Relaxed crystal structures

NiSbTe (P3m1), relaxed in r2SCAN+rVV10:
{"group": "P3m1", "cell": {"a": 3.86, "c": 5.172}, "sites": [["Ni", "1a", 0, 0, 0], ["Sb", "1b", "1/3", "2/3", 0.2427], ["Te", "1c", "2/3", "1/3", 0.7625]]}

InSb3Te2 (P-3m1), relaxed in r2SCAN+rVV10:
{"group": "P-3m1", "cell": {"a": 4.407, "c": 10.687}, "sites": [["In", "1a", 0, 0, 0], ["Te", "2d", "1/3", "2/3", 0.1663], ["Sb", "2d", "1/3", "2/3", 0.6589], ["Sb", "1b", 0, 0, 0.5]]}

SnSb2Te (R-3m), no spin, relaxed in r2SCAN+rVV10:
{"group": "R-3m", "cell": {"a": 4.401, "c": 42.85}, "sites": [["Sb", "3a", 0, 0, 0], ["Sb", "6c", 0, 0, 0.1267], ["Te", "6c", 0, 0, 0.2494], ["Sn", "6c", 0, 0, 0.3725], ["Sb", "3b", 0, 0, 0.5]]}

NaSb7Te2 (R-3m), relaxed in r2SCAN+rVV10:
{"group": "R-3m", "cell": {"a": 4.358, "c": 54.526}, "sites": [["Na", "3a", 0, 0, 0], ["Sb", "6c", 0, 0, 0.1014], ["Sb", "6c", 0, 0, 0.1989], ["Te", "6c", 0, 0, 0.2967], ["Sb", "6c", 0, 0, 0.4034], ["Sb", "3b", 0, 0, 0.5]]}

Sn4Sb5Te3 (P-3m1), relaxed in r2SCAN+rVV10:
{"group": "P-3m1", "cell": {"a": 4.381, "c": 21.73}, "sites": [["Te", "1a", 0, 0, 0], ["Sn", "2d", "1/3", "2/3", 0.0865], ["Te", "2d", "1/3", "2/3", 0.8301], ["Sn", "2c", 0, 0, 0.2602], ["Sb", "2d", "1/3", "2/3", 0.337], ["Sb", "2d", "1/3", "2/3", 0.5807], ["Sb", "1b", 0, 0, 0.5]]}

Sn4Sb5Te3 (Cm), no spin, relaxed in r2SCAN+rVV10:
{"group": "Cm", "cell": {"a": 8.107, "b": 4.329, "c": 21.512, "beta": 87}, "sites": [["Sn", "2a", 0, 0, 0], ["Sn", "2a", -0.001, 0, 0.4811], ["Sn", "2a", 0.3065, 0, 0.6532], ["Sn", "2a", 0.6411, 0, 0.825], ["Sb", "2a", 0.3056, 0, 0.4026], ["Sb", "2a", 0.3637, 0, 0.1608], ["Sb", "2a", 0.6399, 0, 0.0697], ["Sb", "2a", 0.698, 0, 0.3228], ["Sb", "2a", 0.9866, 0, 0.237], ["Te", "2a", 0.278, 0, 0.9032], ["Te", "2a", 0.6101, 0, 0.5663], ["Te", "2a", 0.9394, 0, 0.7343]]}

Sn5Sb4Te3 (P-3m1), relaxed in r2SCAN+rVV10:
{"group": "P-3m1", "cell": {"a": 4.359, "c": 21.763}, "sites": [["Te", "1a", 0, 0, 0], ["Sn", "2d", "1/3", "2/3", 0.0869], ["Te", "2d", "1/3", "2/3", 0.8298], ["Sn", "2c", 0, 0, 0.2616], ["Sb", "2d", "1/3", "2/3", 0.3363], ["Sb", "2d", "1/3", "2/3", 0.5779], ["Sn", "1b", 0, 0, 0.5]]}

Sn4Sb4Te3 (R-3m), no spin, relaxed in r2SCAN+rVV10:
{"group": "R-3m", "cell": {"a": 4.353, "c": 60.301}, "sites": [["Te", "3a", 0, 0, 0], ["Sn", "6c", 0, 0, 0.0943], ["Sb", "6c", 0, 0, 0.1807], ["Te", "6c", 0, 0, 0.2721], ["Sn", "6c", 0, 0, 0.3646], ["Sb", "6c", 0, 0, 0.4544]]}

Sn5Sb4Te3 (P3m1), no spin, relaxed in r2SCAN+rVV10:
{"group": "P3m1", "cell": {"a": 4.367, "c": 21.8}, "sites": [["Sb", "1a", 0, 0, 0], ["Sb", "1b", "1/3", "2/3", 0.0757], ["Sn", "1c", "2/3", "1/3", 0.1607], ["Te", "1a", 0, 0, 0.2406], ["Sn", "1b", "1/3", "2/3", 0.3348], ["Sb", "1c", "2/3", "1/3", 0.4088], ["Sn", "1a", 0, 0, 0.4909], ["Te", "1b", "1/3", "2/3", 0.5761], ["Sn", "1c", "2/3", "1/3", 0.6641], ["Te", "1a", 0, 0, 0.7446], ["Sn", "1b", "1/3", "2/3", 0.8396], ["Sb", "1c", "2/3", "1/3", 0.9103]]}

Sn5Sb4Te3 (P3m1), relaxed in r2SCAN+rVV10:
{"group": "P3m1", "cell": {"a": 4.366, "c": 21.799}, "sites": [["Sb", "1a", 0, 0, 0], ["Sb", "1b", "1/3", "2/3", 0.0758], ["Sn", "1c", "2/3", "1/3", 0.1607], ["Te", "1a", 0, 0, 0.2407], ["Sn", "1b", "1/3", "2/3", 0.335], ["Sb", "1c", "2/3", "1/3", 0.4089], ["Sn", "1a", 0, 0, 0.491], ["Te", "1b", "1/3", "2/3", 0.5762], ["Sn", "1c", "2/3", "1/3", 0.6641], ["Te", "1a", 0, 0, 0.7445], ["Sn", "1b", "1/3", "2/3", 0.8395], ["Sb", "1c", "2/3", "1/3", 0.9102]]}

Sn5Sb4Te3 (P3m1), relaxed in rev-vdW-DF2:
{"group": "P3m1", "cell": {"a": 4.423, "c": 21.708}, "sites": [["Sb", "1a", 0, 0, 0], ["Sb", "1b", "1/3", "2/3", 0.0775], ["Sn", "1c", "2/3", "1/3", 0.1613], ["Te", "1a", 0, 0, 0.2429], ["Sn", "1b", "1/3", "2/3", 0.3359], ["Sb", "1c", "2/3", "1/3", 0.4108], ["Sn", "1a", 0, 0, 0.4922], ["Te", "1b", "1/3", "2/3", 0.5793], ["Sn", "1c", "2/3", "1/3", 0.6649], ["Te", "1a", 0, 0, 0.7481], ["Sn", "1b", "1/3", "2/3", 0.8397], ["Sb", "1c", "2/3", "1/3", 0.9133]]}

Sb3Te (P-3m1), no spin, relaxed in r2SCAN+rVV10:
{"group": "P-3m1", "cell": {"a": 4.276, "c": 22.914}, "sites": [["Te", "1a", 0, 0, 0], ["Sb", "2d", "1/3", "2/3", 0.0866], ["Te", "2d", "1/3", "2/3", 0.836], ["Sb", "2c", 0, 0, 0.2644], ["Sb", "2d", "1/3", "2/3", 0.3361], ["Sb", "2d", "1/3", "2/3", 0.5772], ["Sb", "1b", 0, 0, 0.5]]}

Sn4Sb5Te3 (P3m1), no spin, relaxed in r2SCAN+rVV10:
{"group": "P3m1", "cell": {"a": 4.344, "c": 22.836}, "sites": [["Te", "1a", 0, 0, 0], ["Sn", "1b", "1/3", "2/3", 0.1007], ["Te", "1c", "2/3", "1/3", 0.1716], ["Sn", "1a", 0, 0, 0.2771], ["Sb", "1b", "1/3", "2/3", 0.3401], ["Sb", "1c", "2/3", "1/3", 0.438], ["Sb", "1a", 0, 0, 0.5059], ["Sb", "1b", "1/3", "2/3", 0.6006], ["Sb", "1c", "2/3", "1/3", 0.6686], ["Sn", "1a", 0, 0, 0.7581], ["Te", "1b", "1/3", "2/3", 0.8306], ["Sn", "1c", "2/3", "1/3", 0.9283]]}
